Relaxed structures from a DFT study of N on O's site in ZrO2 (P21/c)

They can include metastable forms and reference structures, such as a clean host or a free molecule. Learned potentials proposed many of the starting structures, and made any amorphous part.

A periodic cell (NO95Zr48, charge +4, net moment 1 μB), relaxed in HSE06:
144
Lattice="-4.2653 -10.3944 -5.2491 4.2653 -10.3944 5.2491 -11.1837 5.1972 5.2491" pbc="T T T"
Zr -3.657 -10.212 -3.646
O -5.028 -9.046 -2.719
O -4.5 -11.701 -2.495
O -4.49 -6.539 -2.506
O -2.606 -9.495 -1.984
O -2.55 -14.635 -1.912
O -2.594 -4.318 -1.873
O -7.777 -9.482 -1.836
Zr -6.123 -10.616 -1.471
Zr -6.044 -5.41 -1.52
Zr -3.792 -13.207 -1.107
Zr -8.956 -7.989 -1.125
Zr -3.827 -8.024 -1.082
O -2.08 -12.046 -0.903
O -2.114 -17.262 -0.787
O -7.299 -6.853 -0.767
O -7.304 -12.069 -0.736
O -2.142 -6.905 -0.748
O -0.149 -19.502 -0.071
O -5.352 -14.323 -0.129
O -0.218 -14.338 -0.129
O -10.547 -9.136 -0.102
O -5.396 -9.134 -0.106
O -0.221 -9.132 -0.122
O -0.238 -3.981 -0.124
O -10.412 -3.853 -0.126
O -5.378 -3.933 -0.126
O -10.313 -6.514 0.02
O -4.934 -11.672 0.117
O -4.937 -6.488 0.119
N -12.568 -5.151 0.343
O -13.1 -3.947 0.636
O -3.003 -13.893 0.72
O -3.01 -8.77 0.718
O -3.04 -3.553 0.738
O -8.221 -8.703 0.769
O -8.143 -3.51 0.794
Zr -1.37 -17.936 1.09
Zr -6.479 -12.797 1.079
Zr -1.322 -12.765 1.085
Zr -6.502 -7.59 1.108
Zr -1.357 -7.577 1.116
Zr -6.458 -2.366 1.114
Zr -1.421 -2.411 1.105
Zr -11.497 -2.313 1.108
Zr -11.504 -7.81 1.173
O -12.756 -5.942 1.399
Zr -4.209 -15.37 1.488
Zr 0.896 -15.395 1.523
Zr -9.32 -10.238 1.521
Zr -4.245 -10.184 1.531
Zr 0.915 -10.175 1.541
Zr -9.368 -4.961 1.521
Zr -4.265 -4.994 1.524
Zr 0.901 -4.989 1.531
Zr -4.257 0.231 1.513
O -2.539 -16.477 1.834
O -2.549 -11.324 1.841
O -7.704 -11.378 1.892
O -2.59 -6.167 1.893
O -7.762 -6.147 1.857
O -7.705 -0.894 1.875
O -2.549 -0.902 1.855
O -5.8 -14.267 2.491
O -0.658 -14.252 2.485
O -10.899 -9.13 2.534
O -5.827 -9.078 2.511
O -0.65 -9.04 2.509
O -10.976 -3.864 2.486
O -5.822 -3.878 2.51
O -0.645 -3.844 2.493
O -5.82 1.357 2.515
O -5.332 -16.87 2.72
O -10.519 -11.753 2.731
O -0.205 -11.715 2.737
O -10.627 -6.561 2.733
O -5.398 -6.531 2.745
O -0.196 -6.485 2.733
O -10.492 -1.32 2.74
O -5.366 -1.329 2.743
O -5.352 -11.735 2.751
O -8.557 -14.545 3.294
O -3.447 -4.237 3.338
O -3.454 -14.648 3.367
O -8.603 -9.507 3.406
O 1.68 -9.474 3.415
O -3.447 -9.431 3.367
O -8.657 -4.3 3.386
O -8.606 1.046 3.402
Zr -6.835 -15.631 3.658
Zr -12.092 -10.62 3.73
Zr -6.911 -10.611 3.741
Zr -1.764 -10.59 3.715
Zr -6.942 -5.42 3.731
Zr -1.798 -5.404 3.726
Zr -12.135 -0.291 3.713
Zr -6.927 -0.222 3.709
Zr -12.04 -5.337 3.779
Zr -9.85 -13.167 4.065
Zr -4.596 -13.169 4.14
Zr 0.448 -13.222 4.122
Zr -4.703 -2.849 4.142
Zr -10.044 2.296 4.103
Zr -9.817 -8.034 4.177
Zr -4.682 -8.005 4.151
Zr 0.443 -8.002 4.152
Zr -9.821 -2.799 4.16
O 2.166 -12.118 4.452
O -2.969 -12.032 4.508
O -8.164 -6.879 4.487
O -8.149 -1.667 4.467
O -8.152 -12.105 4.554
O -3.059 -6.768 4.584
O -6.244 -9.109 5.136
O -1.116 -9.111 5.135
O -6.27 -3.929 5.132
O -10.932 -11.69 5.358
O -0.625 -11.656 5.366
O -5.772 -11.613 5.383
O -10.948 -6.452 5.372
O -5.823 -6.46 5.386
O -0.659 -6.465 5.36
O -10.971 -1.283 5.368
O -5.8 -1.275 5.363
O -10.989 3.908 5.384
O -9.041 1.875 5.932
O -9.057 -8.741 6.021
O -3.886 -8.72 5.992
O 1.233 -8.701 6.019
O -3.862 -3.632 5.961
O -9.072 -3.494 6.024
Zr -7.386 -7.576 6.338
Zr -7.376 -2.384 6.328
Zr -2.229 -7.556 6.374
Zr -5.089 -10.123 6.778
Zr -5.127 -4.994 6.78
O -8.633 -11.456 7.122
O -8.574 -6.098 7.106
O -8.558 -0.853 7.057
O -3.553 -6.294 7.403
O -6.745 -9.095 7.755
O -6.686 -3.888 7.754
O -6.257 -6.555 8.038
Zr -7.846 -5.415 8.976

A periodic cell (NO95Zr48, charge +2, net moment 1 μB), relaxed in HSE06:
144
Lattice="-4.2653 -10.3944 -5.2491 4.2653 -10.3944 5.2491 -11.1837 5.1972 5.2491" pbc="T T T"
Zr -3.355 -10.165 -3.699
O -4.936 -9.046 -2.743
O -4.485 -11.719 -2.502
O -4.486 -6.513 -2.497
O -7.728 -9.451 -1.879
O -2.615 -14.703 -1.838
O -2.611 -9.485 -1.831
O -2.587 -4.292 -1.849
Zr -6.046 -10.602 -1.534
Zr -6.055 -5.406 -1.52
Zr -3.826 -13.215 -1.105
Zr -8.953 -8.011 -1.097
Zr -3.825 -8.004 -1.092
O -2.103 -17.328 -0.804
O -7.259 -12.064 -0.765
O -2.136 -12.104 -0.793
O -12.425 -6.884 -0.776
O -2.124 -6.882 -0.778
O -7.299 -6.824 -0.715
O -0.212 -19.515 -0.099
O -5.396 -14.332 -0.115
O -0.224 -14.332 -0.126
O -10.521 -9.116 -0.111
O -5.386 -9.125 -0.122
O -0.263 -9.114 -0.131
O -10.53 -3.93 -0.117
O -5.362 -3.928 -0.124
O -0.224 -3.927 -0.122
O -4.925 -11.661 0.125
O -10.084 -6.46 0.133
O -4.934 -6.46 0.124
O -8.17 -8.735 0.749
O -3.056 -13.919 0.772
O -3.057 -8.686 0.792
O -8.154 -3.577 0.758
O -13.337 -3.491 0.786
O -3.033 -3.476 0.759
Zr -1.355 -17.963 1.111
Zr -6.488 -12.769 1.11
Zr -1.387 -12.783 1.107
Zr -11.643 -7.576 1.099
Zr -6.497 -7.581 1.11
Zr -1.366 -7.548 1.098
Zr -11.629 -2.388 1.105
Zr -6.476 -2.396 1.077
Zr -1.333 -2.378 1.088
Zr 0.761 -10.116 1.44
Zr -4.265 -15.382 1.524
Zr 0.91 -15.384 1.543
Zr -9.396 -10.158 1.529
Zr -4.253 -10.173 1.518
Zr -9.398 -4.991 1.548
Zr -4.224 -4.969 1.506
Zr 0.889 -4.982 1.529
Zr -4.246 0.215 1.516
O -2.552 -11.299 1.847
O -12.847 -6.097 1.843
O -2.543 -6.075 1.837
O -2.541 -0.906 1.822
O -2.575 -16.53 1.859
O -7.716 -11.298 1.87
O -7.677 -0.938 1.855
O -7.782 -6.25 2.043
O -5.832 -14.265 2.509
O -0.662 -14.249 2.5
O -10.98 -9.074 2.52
O -5.808 -9.055 2.503
O -0.705 -9.031 2.513
O -10.951 -3.888 2.506
O -5.829 -3.886 2.509
O -0.678 -3.854 2.498
O -5.817 1.326 2.502
O -5.39 -16.924 2.745
O -5.371 -11.732 2.745
O -0.196 -11.706 2.718
O -5.346 -6.51 2.729
O -0.213 -6.526 2.746
O -10.506 -1.352 2.743
O -5.345 -1.348 2.739
O -10.514 -11.729 2.752
O -10.527 -6.555 2.768
O 1.695 -9.589 3.285
O -8.668 -14.699 3.405
O -3.476 -14.669 3.377
O -3.485 -9.502 3.412
O -8.591 -9.365 3.408
O -3.488 -4.281 3.401
O -8.584 -4.24 3.381
O -8.605 0.896 3.416
Zr -6.945 -15.81 3.728
Zr -12.111 -10.636 3.718
Zr -6.927 -10.618 3.71
Zr -1.79 -10.623 3.731
Zr -12.117 -5.427 3.716
Zr -1.777 -5.41 3.73
Zr -6.853 -5.323 3.685
Zr -12.083 -0.237 3.734
Zr -6.904 -0.22 3.737
Zr -4.695 -13.231 4.149
Zr 0.474 -13.196 4.126
Zr -4.658 -8.009 4.125
Zr 0.464 -8.043 4.131
Zr -9.824 -2.806 4.143
Zr -9.821 -13.186 4.156
Zr -9.945 -8.051 4.158
Zr -4.662 -2.794 4.162
Zr -9.826 2.36 4.172
O 2.209 -12.089 4.359
O -8.145 -12.063 4.475
O -2.999 -12.09 4.48
O -2.988 -6.886 4.465
O -8.13 -1.687 4.473
O -8.417 -6.511 4.874
O -6.255 -9.134 5.11
O -1.109 -9.137 5.127
O -6.249 -3.913 5.14
O -5.851 -6.485 5.324
O -10.971 -11.66 5.381
O -5.797 -11.666 5.369
O -0.649 -11.667 5.353
O -11.041 -6.461 5.358
O -0.646 -6.486 5.364
O -10.965 -1.26 5.365
O -5.801 -1.249 5.379
O -10.943 3.95 5.387
O 1.257 -8.755 5.963
O -9.052 -8.682 6.03
O -3.941 -8.701 6.029
O -9.119 -3.467 6.031
O -3.93 -3.504 6.046
O -9.079 1.694 6.033
N -8.58 -6.109 6.17
Zr -7.388 -2.37 6.349
Zr -7.23 -7.765 6.373
Zr -2.228 -7.583 6.353
Zr -5.07 -10.233 6.783
Zr -5.142 -4.974 6.767
O -8.572 -11.297 7.095
O -3.476 -6.125 7.098
O -8.584 -0.898 7.089
O -6.645 -9.123 7.779
O -6.736 -3.884 7.756
O -6.405 -6.548 7.976
Zr -7.761 -5.336 9.072

A periodic cell (NO95Zr48, charge -1), relaxed in HSE06:
144
Lattice="-4.2653 -10.3944 -5.2491 4.2653 -10.3944 5.2491 -11.1837 5.1972 5.2491" pbc="T T T"
Zr -3.364 -10.178 -3.719
O -4.939 -9.057 -2.745
O -4.487 -11.727 -2.5
O -4.476 -6.531 -2.501
O -2.606 -14.692 -1.835
O -7.765 -9.512 -1.83
O -2.613 -9.496 -1.829
O -2.612 -4.303 -1.828
Zr -6.07 -10.604 -1.525
Zr -6.051 -5.42 -1.525
Zr -3.809 -13.207 -1.099
Zr -9.003 -7.959 -1.064
Zr -3.811 -8.016 -1.096
O -2.099 -17.295 -0.794
O -7.25 -12.106 -0.786
O -2.107 -12.091 -0.781
O -12.463 -6.877 -0.793
O -7.226 -6.917 -0.802
O -2.1 -6.901 -0.789
O -0.231 -19.523 -0.121
O -5.377 -14.328 -0.124
O -0.233 -14.323 -0.119
O -10.537 -9.168 -0.109
O -5.371 -9.133 -0.118
O -0.229 -9.128 -0.12
O -10.546 -3.875 -0.13
O -5.381 -3.936 -0.119
O -0.251 -3.933 -0.12
O -4.923 -11.66 0.128
N -10.078 -6.459 0.094
O -4.913 -6.461 0.125
O -3.049 -13.883 0.788
O -8.184 -8.708 0.796
O -3.045 -8.691 0.793
O -13.355 -3.486 0.8
O -8.195 -3.501 0.777
O -3.056 -3.491 0.795
Zr -1.34 -17.969 1.098
Zr -6.489 -12.776 1.104
Zr -1.344 -12.772 1.103
Zr -6.496 -7.576 1.098
Zr -1.336 -7.573 1.096
Zr -11.606 -7.546 1.075
Zr -11.634 -2.381 1.1
Zr -6.5 -2.383 1.099
Zr -1.345 -2.378 1.102
Zr -4.251 -15.374 1.521
Zr 0.899 -15.371 1.529
Zr -9.4 -10.174 1.526
Zr -4.25 -10.174 1.528
Zr 0.897 -10.174 1.528
Zr -9.425 -5.01 1.485
Zr -4.254 -4.979 1.529
Zr 0.908 -4.969 1.518
Zr -4.253 0.232 1.548
O -2.532 -16.477 1.825
O -7.693 -11.3 1.842
O -2.543 -11.288 1.841
O -12.855 -6.094 1.849
O -7.676 -6.089 1.834
O -2.54 -6.09 1.831
O -7.696 -0.9 1.834
O -2.548 -0.894 1.832
O -5.81 -14.255 2.502
O -0.67 -14.254 2.506
O -10.959 -9.059 2.511
O -5.818 -9.059 2.506
O -0.673 -9.059 2.505
O -10.981 -3.867 2.501
O -5.82 -3.862 2.507
O -0.67 -3.862 2.503
O -5.837 1.343 2.513
O -5.346 -16.922 2.693
O -10.512 -11.732 2.748
O -5.361 -11.724 2.748
O -5.355 -6.531 2.75
O -0.213 -6.536 2.74
O -10.512 -1.339 2.744
O -0.217 -11.726 2.754
O -10.519 -6.526 2.774
O -5.367 -1.336 2.752
O -8.648 -14.692 3.424
O -3.485 -14.696 3.408
O -8.636 -9.496 3.417
O -3.489 -9.495 3.416
O 1.655 -9.5 3.418
O -8.641 -4.307 3.432
O -3.489 -4.303 3.415
O -8.642 0.892 3.409
Zr -12.079 -10.609 3.72
Zr -6.934 -10.613 3.727
Zr -1.783 -10.611 3.732
Zr -12.085 -5.417 3.723
Zr -6.943 -5.414 3.722
Zr -1.779 -5.417 3.718
Zr -12.083 -0.221 3.723
Zr -6.931 -0.222 3.728
Zr -6.901 -15.832 3.755
Zr -9.846 -8.016 4.149
Zr -9.836 -2.83 4.142
Zr -9.836 -13.219 4.152
Zr -4.691 -13.214 4.15
Zr 0.453 -13.211 4.156
Zr -4.695 -8.011 4.152
Zr 0.458 -8.012 4.151
Zr -4.695 -2.822 4.157
Zr -9.844 2.374 4.157
O -8.142 -12.084 4.468
O -2.984 -12.092 4.459
O 2.158 -12.097 4.46
O -8.135 -6.904 4.461
O -2.986 -6.896 4.458
O -8.133 -1.706 4.462
O -6.267 -9.123 5.128
O -1.112 -9.127 5.132
O -6.261 -3.937 5.133
O -10.959 -11.652 5.373
O -0.66 -11.657 5.378
O -5.803 -11.644 5.37
O -10.96 -6.461 5.381
O -5.805 -6.463 5.375
O -0.651 -6.458 5.351
O -10.953 -1.26 5.367
O -5.799 -1.281 5.377
O -10.97 3.935 5.376
O -9.087 -8.69 6.043
O -3.932 -8.695 6.034
O 1.215 -8.685 6.041
O -9.088 -3.492 6.046
O -3.927 -3.505 6.041
O -9.089 1.685 6.019
Zr -7.376 -7.574 6.349
Zr -2.224 -7.572 6.346
Zr -7.374 -2.383 6.351
Zr -5.133 -10.171 6.775
Zr -5.124 -4.984 6.793
O -8.579 -11.285 7.087
O -8.585 -6.094 7.085
O -3.434 -6.113 7.095
O -8.574 -0.898 7.086
O -6.71 -9.065 7.75
O -6.712 -3.866 7.754
O -6.264 -6.534 7.994
Zr -7.82 -5.417 8.975

A periodic cell (NO95Zr48, charge +4, net moment 1 μB), relaxed in DD-r2SCAN (20.6% exact exchange):
144
Lattice="-4.2734 -10.3983 -5.2344 4.2734 -10.3983 5.2344 -11.1317 5.1992 5.2344" pbc="T T T"
Zr -3.664 -10.215 -3.632
O -5.033 -9.045 -2.703
O -4.496 -11.707 -2.488
O -4.484 -6.541 -2.501
O -2.617 -9.502 -1.964
O -2.567 -14.659 -1.886
O -7.784 -9.507 -1.807
O -2.611 -4.334 -1.849
Zr -6.114 -10.612 -1.463
Zr -6.034 -5.403 -1.513
Zr -3.79 -13.204 -1.103
Zr -8.94 -7.986 -1.119
Zr -3.824 -8.017 -1.076
O -2.066 -12.066 -0.919
O -2.095 -17.293 -0.804
O -7.272 -12.093 -0.752
O -7.268 -6.874 -0.783
O -2.127 -6.92 -0.758
O -0.158 -19.507 -0.064
O -5.344 -14.328 -0.126
O -0.228 -14.343 -0.121
O -10.529 -9.138 -0.094
O -5.391 -9.136 -0.098
O -0.229 -9.133 -0.117
O -0.245 -3.976 -0.118
O -10.392 -3.856 -0.123
O -5.373 -3.933 -0.119
O -10.285 -6.513 0.02
O -4.915 -11.672 0.114
O -4.919 -6.486 0.116
N -12.532 -5.147 0.358
O -13.064 -3.94 0.646
O -3.009 -13.873 0.737
O -3.014 -8.753 0.733
O -8.217 -8.679 0.79
O -8.137 -3.487 0.812
O -3.045 -3.529 0.754
Zr -1.363 -17.946 1.09
Zr -6.458 -12.804 1.077
Zr -1.314 -12.772 1.084
Zr -6.481 -7.595 1.108
Zr -1.348 -7.582 1.113
Zr -6.437 -2.369 1.113
Zr -1.411 -2.413 1.104
Zr -11.46 -2.316 1.105
Zr -11.474 -7.806 1.18
O -12.714 -5.933 1.421
Zr -4.193 -15.376 1.483
Zr 0.895 -15.403 1.522
Zr -9.296 -10.242 1.518
Zr -4.23 -10.19 1.527
Zr 0.913 -10.181 1.536
Zr -9.342 -4.967 1.517
Zr -4.251 -4.998 1.521
Zr 0.905 -4.991 1.525
Zr -4.243 0.228 1.51
O -2.506 -16.456 1.808
O -2.522 -11.307 1.821
O -7.717 -6.123 1.835
O -2.518 -0.875 1.83
O -7.664 -11.36 1.869
O -2.565 -6.15 1.874
O -7.663 -0.875 1.857
O -5.781 -14.268 2.486
O -0.657 -14.253 2.486
O -10.869 -9.126 2.537
O -5.81 -9.077 2.51
O -0.647 -9.04 2.507
O -10.944 -3.861 2.482
O -5.807 -3.875 2.51
O -0.641 -3.843 2.49
O -5.802 1.361 2.515
O -5.303 -16.875 2.709
O -10.474 -11.755 2.721
O -5.323 -11.738 2.741
O -0.189 -11.719 2.725
O -10.573 -6.557 2.721
O -5.367 -6.532 2.735
O -0.179 -6.488 2.721
O -10.447 -1.319 2.729
O -5.334 -1.329 2.732
O -8.53 -14.562 3.296
O -3.439 -4.252 3.341
O -3.449 -14.672 3.377
O -8.584 -9.527 3.415
O 1.667 -9.499 3.428
O -3.438 -9.447 3.373
O -8.64 -4.321 3.398
O -8.578 1.037 3.407
Zr -6.803 -15.635 3.649
Zr -12.043 -10.618 3.723
Zr -6.879 -10.608 3.732
Zr -1.745 -10.586 3.707
Zr -6.909 -5.414 3.723
Zr -1.778 -5.398 3.715
Zr -12.085 -0.281 3.706
Zr -6.892 -0.215 3.702
Zr -11.995 -5.333 3.766
Zr -9.808 -13.167 4.057
Zr -4.572 -13.167 4.129
Zr 0.46 -13.218 4.112
Zr -4.657 -8 4.141
Zr 0.454 -7.997 4.141
Zr -9.781 -2.793 4.148
Zr -4.677 -2.844 4.131
Zr -10.001 2.309 4.095
Zr -9.777 -8.029 4.167
O 2.195 -12.144 4.421
O -8.095 -1.686 4.439
O -8.103 -12.119 4.53
O -2.93 -12.053 4.48
O -8.109 -6.901 4.458
O -3.027 -6.778 4.564
O -6.216 -9.113 5.129
O -1.103 -9.113 5.127
O -6.242 -3.93 5.126
O -10.874 -11.692 5.342
O -0.597 -11.655 5.347
O -0.632 -6.462 5.341
O -10.913 -1.275 5.349
O -5.757 -1.272 5.346
O -5.73 -11.616 5.363
O -10.892 -6.45 5.351
O -5.782 -6.46 5.368
O -10.928 3.918 5.367
O -9.007 1.893 5.931
O -9.026 -8.723 6.023
O -3.865 -8.709 5.987
O 1.231 -8.677 6.026
O -3.838 -3.623 5.956
O -9.043 -3.469 6.03
Zr -7.343 -7.581 6.323
Zr -7.332 -2.387 6.314
Zr -2.199 -7.563 6.357
Zr -5.052 -10.131 6.759
Zr -5.092 -5.001 6.763
O -8.489 -0.827 7.019
O -8.575 -11.445 7.093
O -8.51 -6.075 7.068
O -3.517 -6.299 7.386
O -6.704 -9.094 7.74
O -6.647 -3.886 7.74
O -6.209 -6.555 8.011
Zr -7.791 -5.409 8.953

A periodic cell (NO95Zr48, charge +2, net moment 1 μB), relaxed in DD-r2SCAN (20.6% exact exchange):
144
Lattice="-4.2734 -10.3983 -5.2344 4.2734 -10.3983 5.2344 -11.1317 5.1992 5.2344" pbc="T T T"
Zr -3.36 -10.175 -3.69
O -4.939 -9.047 -2.732
O -4.473 -11.727 -2.503
O -4.474 -6.519 -2.497
O -7.727 -9.475 -1.859
O -2.632 -14.735 -1.811
O -2.631 -9.517 -1.804
O -2.606 -4.321 -1.821
Zr -6.033 -10.602 -1.531
Zr -6.041 -5.403 -1.518
Zr -3.82 -13.215 -1.102
Zr -8.934 -8.01 -1.094
Zr -3.819 -8.003 -1.09
O -2.079 -17.359 -0.824
O -7.225 -12.091 -0.783
O -2.111 -12.137 -0.815
O -12.374 -6.911 -0.794
O -2.1 -6.913 -0.799
O -7.266 -6.845 -0.731
O -0.218 -19.526 -0.094
O -5.388 -14.341 -0.109
O -0.228 -14.338 -0.119
O -10.499 -9.123 -0.105
O -5.377 -9.131 -0.118
O -0.27 -9.12 -0.124
O -10.508 -3.934 -0.111
O -5.353 -3.933 -0.121
O -0.23 -3.932 -0.116
O -4.902 -11.664 0.117
O -10.046 -6.462 0.127
O -4.911 -6.461 0.117
O -3.062 -13.899 0.79
O -8.156 -8.724 0.76
O -3.064 -8.663 0.813
O -8.139 -3.564 0.77
O -13.313 -3.468 0.805
O -3.038 -3.454 0.776
Zr -1.343 -17.976 1.106
Zr -6.464 -12.78 1.106
Zr -1.376 -12.793 1.104
Zr -11.604 -7.585 1.097
Zr -6.471 -7.59 1.105
Zr -1.356 -7.556 1.094
Zr -11.59 -2.393 1.102
Zr -6.451 -2.403 1.074
Zr -1.322 -2.386 1.085
Zr 0.761 -10.124 1.44
Zr -4.248 -15.393 1.518
Zr 0.913 -15.395 1.538
Zr -9.364 -10.168 1.525
Zr -4.235 -10.184 1.512
Zr -9.368 -4.999 1.544
Zr -4.207 -4.975 1.5
Zr 0.893 -4.99 1.524
Zr -4.229 0.209 1.511
O -2.543 -16.515 1.832
O -7.671 -11.284 1.848
O -2.518 -11.277 1.818
O -12.784 -6.074 1.816
O -2.508 -6.051 1.808
O -7.63 -0.916 1.828
O -2.509 -0.885 1.796
O -7.745 -6.244 2.026
O -5.814 -14.269 2.507
O -0.657 -14.253 2.497
O -10.943 -9.075 2.519
O -5.788 -9.057 2.5
O -0.701 -9.034 2.512
O -10.919 -3.887 2.505
O -5.807 -3.884 2.504
O -0.672 -3.854 2.497
O -5.797 1.328 2.5
O -5.355 -16.933 2.731
O -10.464 -11.736 2.739
O -5.336 -11.739 2.73
O -0.179 -11.714 2.706
O -5.314 -6.515 2.716
O -0.194 -6.532 2.731
O -10.456 -1.355 2.729
O -5.311 -1.35 2.726
O -10.48 -6.559 2.756
O 1.692 -9.608 3.288
O -8.648 -14.73 3.416
O -3.468 -14.697 3.383
O -3.481 -9.532 3.424
O -8.561 -9.381 3.415
O -8.56 -4.258 3.386
O -3.48 -4.307 3.411
O -8.584 0.874 3.425
Zr -6.909 -15.811 3.718
Zr -12.059 -10.634 3.708
Zr -6.889 -10.619 3.7
Zr -1.77 -10.623 3.721
Zr -12.066 -5.424 3.706
Zr -1.755 -5.408 3.718
Zr -6.821 -5.326 3.678
Zr -12.032 -0.233 3.724
Zr -6.869 -0.216 3.727
Zr -9.779 -13.187 4.144
Zr -4.666 -13.233 4.136
Zr 0.489 -13.196 4.113
Zr -9.9 -8.046 4.15
Zr -4.629 -8.008 4.113
Zr 0.479 -8.04 4.118
Zr -9.782 -2.803 4.131
Zr -4.635 -2.792 4.149
Zr -9.783 2.366 4.16
O 2.236 -12.117 4.325
O -8.088 -12.09 4.443
O -2.955 -12.119 4.445
O -2.943 -6.915 4.429
O -8.073 -1.709 4.442
O -8.363 -6.523 4.85
O -6.224 -9.141 5.103
O -1.093 -9.143 5.117
O -6.218 -3.919 5.13
O -5.75 -11.67 5.348
O -0.619 -11.671 5.332
O -10.982 -6.461 5.339
O -5.807 -6.488 5.306
O -0.615 -6.488 5.341
O -10.905 -1.259 5.344
O -10.911 -11.662 5.359
O -5.755 -1.25 5.358
O -10.883 3.951 5.364
O -9.017 -8.661 6.038
O -3.924 -8.68 6.033
O 1.262 -8.738 5.962
O -3.912 -3.485 6.047
O -9.084 -3.45 6.032
O -9.047 1.719 6.037
N -8.518 -6.094 6.144
Zr -2.194 -7.592 6.334
Zr -7.341 -2.376 6.331
Zr -7.186 -7.769 6.36
Zr -5.103 -4.983 6.748
Zr -5.032 -10.241 6.763
O -8.513 -0.874 7.048
O -8.5 -11.276 7.054
O -3.419 -6.104 7.057
O -6.695 -3.885 7.736
O -6.603 -9.124 7.764
O -6.342 -6.549 7.947
Zr -7.704 -5.337 9.045

A periodic cell (NO95Zr48, charge -1), relaxed in DD-r2SCAN (20.6% exact exchange):
144
Lattice="-4.2734 -10.3983 -5.2344 4.2734 -10.3983 5.2344 -11.1317 5.1992 5.2344" pbc="T T T"
Zr -3.37 -10.188 -3.709
O -4.943 -9.059 -2.731
O -4.475 -11.735 -2.5
O -4.465 -6.537 -2.502
O -2.622 -14.723 -1.81
O -7.767 -9.542 -1.805
O -2.629 -9.526 -1.803
O -2.629 -4.33 -1.802
Zr -6.056 -10.603 -1.521
Zr -6.037 -5.418 -1.522
Zr -3.803 -13.207 -1.097
Zr -8.978 -7.959 -1.064
Zr -3.804 -8.014 -1.094
O -2.076 -17.327 -0.815
O -7.212 -12.136 -0.807
O -2.085 -12.121 -0.8
O -12.411 -6.905 -0.815
O -7.19 -6.945 -0.822
O -2.078 -6.93 -0.81
O -0.237 -19.534 -0.115
O -5.368 -14.336 -0.119
O -0.239 -14.332 -0.113
O -10.513 -9.173 -0.105
O -5.362 -9.139 -0.112
O -0.235 -9.135 -0.114
O -10.521 -3.878 -0.126
O -5.372 -3.94 -0.114
O -0.257 -3.938 -0.115
O -4.9 -11.662 0.12
N -10.042 -6.459 0.089
O -4.89 -6.462 0.117
O -3.054 -13.864 0.807
O -8.172 -8.69 0.813
O -3.05 -8.67 0.812
O -13.33 -3.465 0.817
O -8.185 -3.478 0.795
O -3.061 -3.468 0.814
Zr -1.329 -17.982 1.094
Zr -6.464 -12.787 1.1
Zr -1.334 -12.782 1.099
Zr -11.567 -7.554 1.072
Zr -6.47 -7.585 1.094
Zr -1.325 -7.582 1.092
Zr -11.595 -2.387 1.096
Zr -6.475 -2.389 1.095
Zr -1.335 -2.385 1.098
Zr -4.233 -15.385 1.514
Zr 0.902 -15.383 1.523
Zr -9.368 -10.183 1.52
Zr -4.232 -10.183 1.522
Zr 0.9 -10.183 1.522
Zr -9.392 -5.017 1.481
Zr -4.236 -4.987 1.524
Zr 0.911 -4.976 1.512
Zr -4.236 0.225 1.541
O -2.499 -16.459 1.797
O -7.646 -11.281 1.815
O -2.509 -11.268 1.813
O -12.796 -6.075 1.824
O -7.628 -6.068 1.808
O -2.507 -6.068 1.803
O -7.647 -0.875 1.806
O -2.514 -0.869 1.804
O -5.79 -14.259 2.499
O -0.665 -14.257 2.504
O -10.924 -9.061 2.508
O -5.798 -9.061 2.504
O -0.667 -9.061 2.504
O -10.946 -3.867 2.5
O -5.8 -3.862 2.506
O -0.664 -3.862 2.502
O -5.817 1.345 2.51
O -5.312 -16.933 2.678
O -10.463 -11.739 2.733
O -5.327 -11.732 2.733
O -0.197 -11.734 2.739
O -5.321 -6.536 2.734
O -0.193 -6.541 2.725
O -10.463 -1.343 2.728
O -5.333 -1.339 2.737
O -10.471 -6.532 2.76
O -8.626 -14.722 3.434
O -3.479 -14.727 3.418
O -8.615 -9.525 3.428
O -3.483 -9.525 3.427
O 1.647 -9.53 3.429
O -8.62 -4.334 3.444
O -3.482 -4.33 3.425
O -8.622 0.866 3.419
Zr -6.865 -15.833 3.742
Zr -12.028 -10.609 3.708
Zr -6.897 -10.613 3.715
Zr -1.761 -10.611 3.72
Zr -12.034 -5.414 3.713
Zr -6.906 -5.412 3.711
Zr -1.757 -5.414 3.706
Zr -12.032 -0.216 3.712
Zr -6.895 -0.217 3.717
Zr -9.792 -13.22 4.139
Zr -4.663 -13.215 4.137
Zr 0.467 -13.211 4.144
Zr -9.803 -8.015 4.137
Zr -4.666 -8.01 4.139
Zr 0.473 -8.011 4.137
Zr -9.793 -2.826 4.13
Zr -4.666 -2.819 4.143
Zr -9.801 2.379 4.144
O -8.084 -12.112 4.434
O -2.939 -12.123 4.424
O 2.188 -12.128 4.424
O -8.076 -6.932 4.427
O -2.94 -6.925 4.421
O -8.074 -1.732 4.427
O -6.235 -9.13 5.119
O -1.095 -9.133 5.122
O -6.23 -3.941 5.125
O -5.757 -11.647 5.347
O -0.62 -6.459 5.328
O -10.892 -1.26 5.344
O -10.898 -11.655 5.351
O -0.628 -11.66 5.356
O -10.9 -6.462 5.36
O -5.76 -6.464 5.353
O -5.753 -1.28 5.354
O -10.91 3.938 5.353
O -9.055 -8.669 6.047
O -3.915 -8.674 6.037
O 1.218 -8.664 6.044
O -3.909 -3.482 6.043
O -9.057 1.71 6.022
O -9.056 -3.468 6.05
Zr -7.328 -7.583 6.33
Zr -2.19 -7.58 6.327
Zr -7.326 -2.39 6.332
Zr -5.093 -10.181 6.755
Zr -5.084 -4.991 6.772
O -8.509 -11.265 7.045
O -8.514 -6.071 7.042
O -8.503 -0.874 7.044
O -3.378 -6.089 7.05
O -6.667 -9.067 7.733
O -6.669 -3.866 7.738
O -6.207 -6.539 7.964
Zr -7.76 -5.415 8.949
